Relaxed structures: ScTi3As2

One point defect at a time was put into ScTi3As2: Sc vacancy; As-on-Ti antisite (5-fold site). The perfect cell has 30 atoms. Its lattice was held, and the atoms relaxed.

A neutral Sc vacancy in ScTi3As2 (I4mm), 30-atom cell, relaxed in r2SCAN (VASP):
{"group": "I4", "cell": {"a": 8.364, "c": 14.487}, "sites": [["As", "2a", 0, 0, 0.5457], ["As", "2a", 0, 0, 0.8177], ["As", "8c", 0.0998, 0.2969, 0.0445], ["As", "8c", 0.1009, 0.2995, 0.3146], ["Sc", "8c", 0.0991, 0.3009, 0.5008], ["Ti", "2a", 0, 0, 0.3538], ["Ti", "4b", 0, 0.5, 0.1817], ["Ti", "8c", 0.0995, 0.7991, 0.1807], ["Ti", "8c", 0.1014, 0.3032, 0.8556], ["Ti", "8c", 0.1026, 0.8004, 0.6816]]}

A neutral Sc vacancy in ScTi3As2 (I4mm), 30-atom cell, relaxed in PBEsol (VASP):
{"group": "I4", "cell": {"a": 8.265, "c": 14.379}, "sites": [["As", "2a", 0, 0, 0.5458], ["As", "2a", 0, 0, 0.8186], ["As", "8c", 0.0993, 0.2944, 0.044], ["As", "8c", 0.101, 0.2993, 0.3146], ["Sc", "8c", 0.0982, 0.3013, 0.5006], ["Ti", "2a", 0, 0, 0.3557], ["Ti", "4b", 0, 0.5, 0.181], ["Ti", "8c", 0.0988, 0.7999, 0.1807], ["Ti", "8c", 0.1011, 0.3038, 0.8563], ["Ti", "8c", 0.1029, 0.8004, 0.6812]]}

A neutral As-on-Ti antisite (5-fold site) in ScTi3As2 (I4mm), 30-atom cell, relaxed in r2SCAN (VASP):
{"group": "I4", "cell": {"a": 8.364, "c": 14.487}, "sites": [["As", "2a", 0, 0, 0.0159], ["As", "2a", 0, 0, 0.514], ["As", "2a", 0, 0, 0.7544], ["As", "8c", 0.1004, 0.3007, 0.2455], ["As", "8c", 0.1017, 0.3158, 0.5156], ["Sc", "2a", 0, 0, 0.2012], ["Sc", "8c", 0.1004, 0.2986, 0.7008], ["Ti", "4b", 0, 0.5, 0.3809], ["Ti", "8c", 0.097, 0.7976, 0.8849], ["Ti", "8c", 0.1031, 0.798, 0.3835], ["Ti", "8c", 0.1033, 0.2918, 0.0558]]}

A neutral As-on-Ti antisite (5-fold site) in ScTi3As2 (I4mm), 30-atom cell, relaxed in PBEsol (VASP):
{"group": "I4", "cell": {"a": 8.265, "c": 14.379}, "sites": [["As", "2a", 0, 0, 0.0158], ["As", "2a", 0, 0, 0.5193], ["As", "2a", 0, 0, 0.7537], ["As", "8c", 0.1001, 0.3005, 0.2456], ["As", "8c", 0.1011, 0.3146, 0.5151], ["Sc", "2a", 0, 0, 0.2011], ["Sc", "8c", 0.1002, 0.2987, 0.7003], ["Ti", "4b", 0, 0.5, 0.3804], ["Ti", "8c", 0.0979, 0.7981, 0.8843], ["Ti", "8c", 0.103, 0.2926, 0.0568], ["Ti", "8c", 0.103, 0.798, 0.3829]]}
